Relaxed surfaces of CrMn3NiSb4 (Pm)

Miller indices refer to the conventional cell with roughly a = 5.7 Å, b = 4.2 Å, c = 7.3 Å, beta = 90.1°. A slab's termination, or an adsorbate's site, needn't be the most stable one. Unless it was free, the lattice is the bulk crystal's, which may come from another functional.

A (001) slab (CrMn3NiSb4, net moment 14.6 μB), relaxed in RPBE with the first 4 atoms held:
9
Lattice="4.1754 0 0 0 5.8369 0 0 0 20.4785" pbc="T T F"
Sb 2.088 2.866 5.922
Mn 0 1.499 7.115
Cr 0 4.278 7.124
Sb 2.088 5.786 8.158
Ni 0 0.227 9.617
Sb 0 2.909 9.666
Mn 2.088 4.439 10.775
Mn 2.088 1.386 10.865
Sb 0 5.786 12.193

A (001) slab (CrMn3NiSb4, net moment 14.5 μB), relaxed in RPBE with the first 5 atoms held:
9
Lattice="4.1754 0 0 0 5.8369 0 0 0 20.4785" pbc="T T F"
Sb 0 5.773 5.843
Mn 2.088 1.398 7.158
Mn 2.088 4.436 7.265
Ni 0 0.306 8.409
Sb 0 2.923 8.425
Sb 2.088 5.831 9.954
Mn 0 1.53 10.886
Cr 0 4.288 10.862
Sb 2.088 2.891 12.075

A (001) slab with C added as an adsorbate (CCr2Mn6Ni2Sb8, net moment 26.3 μB), relaxed in RPBE with the first 10 atoms held:
19
Lattice="4.1754 5.8369 0 -4.1754 5.8369 0 0 0 20.4785" pbc="T T F"
Sb 0 5.773 5.843
Sb 0 11.61 5.843
Mn -2.088 7.235 7.158
Mn 2.088 7.235 7.158
Mn -2.088 4.436 7.265
Mn 2.088 4.436 7.265
Ni 0 0.306 8.409
Sb 0 2.923 8.425
Ni 0 6.143 8.409
Sb 0 8.76 8.425
Sb -2.061 5.819 9.91
Sb 2.061 5.819 9.91
Cr 0 4.216 10.849
Mn 0 7.395 10.876
Mn -0.001 1.353 11.012
Cr 0 10.216 10.983
Sb -2.092 8.691 12.086
Sb 2.091 8.691 12.086
C -0.002 11.648 12.094

A (001) slab with C added as an adsorbate (CCr2Mn6Ni2Sb8, net moment 26.7 μB), relaxed in RPBE with the first 8 atoms held:
19
Lattice="4.1754 5.8369 0 -4.1754 5.8369 0 0 0 20.4785" pbc="T T F"
Sb -2.088 8.703 5.922
Sb 2.088 8.703 5.922
Mn 0 1.499 7.115
Cr 0 4.278 7.124
Mn 0 7.336 7.115
Cr 0 10.115 7.124
Sb -2.088 5.786 8.158
Sb 2.088 5.786 8.158
Ni 0.005 0.191 9.628
Sb -0.019 2.9 9.616
Ni -0.005 6.029 9.628
Sb 0.018 8.737 9.616
Mn -2.088 4.493 10.761
Mn 2.087 7.172 10.844
Mn 2.087 4.292 10.909
Mn -2.088 7.353 10.961
C 2.087 2.927 12.039
Sb -0.003 5.799 12.189
Sb 0.003 11.635 12.189

A (001) slab with CO added as an adsorbate (CCr2Mn6Ni2OSb8, net moment 27.7 μB), relaxed in RPBE with the first 10 atoms held:
20
Lattice="4.1754 5.8369 0 -4.1754 5.8369 0 0 0 20.4785" pbc="T T F"
Sb 0 5.773 5.843
Sb 0 11.61 5.843
Mn -2.088 7.235 7.158
Mn 2.088 7.235 7.158
Mn -2.088 4.436 7.265
Mn 2.088 4.436 7.265
Ni 0 0.306 8.409
Sb 0 2.923 8.425
Ni 0 6.143 8.409
Sb 0 8.76 8.425
Sb -2.108 5.807 9.932
Sb 2.108 5.807 9.932
Mn 0 1.555 10.856
Cr 0 4.354 10.912
Mn 0 7.261 10.922
Cr 0 10.07 10.854
Sb -2.039 2.872 12.047
Sb 2.039 2.872 12.047
C 0 5.195 12.619
O 0 5.638 13.704

A (001) slab with CO added as an adsorbate (CCr2Mn6Ni2OSb8, net moment 27.2 μB), relaxed in RPBE with the first 10 atoms held:
20
Lattice="4.1754 5.8369 0 -4.1754 5.8369 0 0 0 20.4785" pbc="T T F"
Sb 0 5.773 5.843
Sb 0 11.61 5.843
Mn -2.088 7.235 7.158
Mn 2.088 7.235 7.158
Mn -2.088 4.436 7.265
Mn 2.088 4.436 7.265
Ni 0 0.306 8.409
Sb 0 2.923 8.425
Ni 0 6.143 8.409
Sb 0 8.76 8.425
Sb -2.071 5.866 9.936
Sb 2.071 5.866 9.936
Cr 0 4.26 10.81
Mn 0 1.425 10.925
Mn 0 7.424 10.888
Cr 0 10.232 10.881
Sb -2.042 2.903 12.021
Sb 2.042 2.903 12.021
C 0 0.547 12.523
O 0 0.097 13.611

A (001) slab with CO added as an adsorbate (CCr2Mn6Ni2OSb8, net moment 27.3 μB), relaxed in RPBE with the first 8 atoms held:
20
Lattice="4.1754 5.8369 0 -4.1754 5.8369 0 0 0 20.4785" pbc="T T F"
Sb -2.088 8.703 5.922
Sb 2.088 8.703 5.922
Mn 0 1.499 7.115
Cr 0 4.278 7.124
Mn 0 7.336 7.115
Cr 0 10.115 7.124
Sb -2.088 5.786 8.158
Sb 2.088 5.786 8.158
Ni 0.012 0.191 9.633
Sb -0.024 2.927 9.633
Ni -0.012 6.027 9.633
Sb 0.024 8.764 9.633
Mn 2.088 4.281 10.85
Mn -2.088 4.499 10.778
Mn 2.088 7.148 10.821
Mn -2.088 7.344 10.833
Sb 0.097 5.739 12.174
Sb 4.078 5.739 12.174
C 2.088 3.399 12.445
O -2.088 8.73 13.512
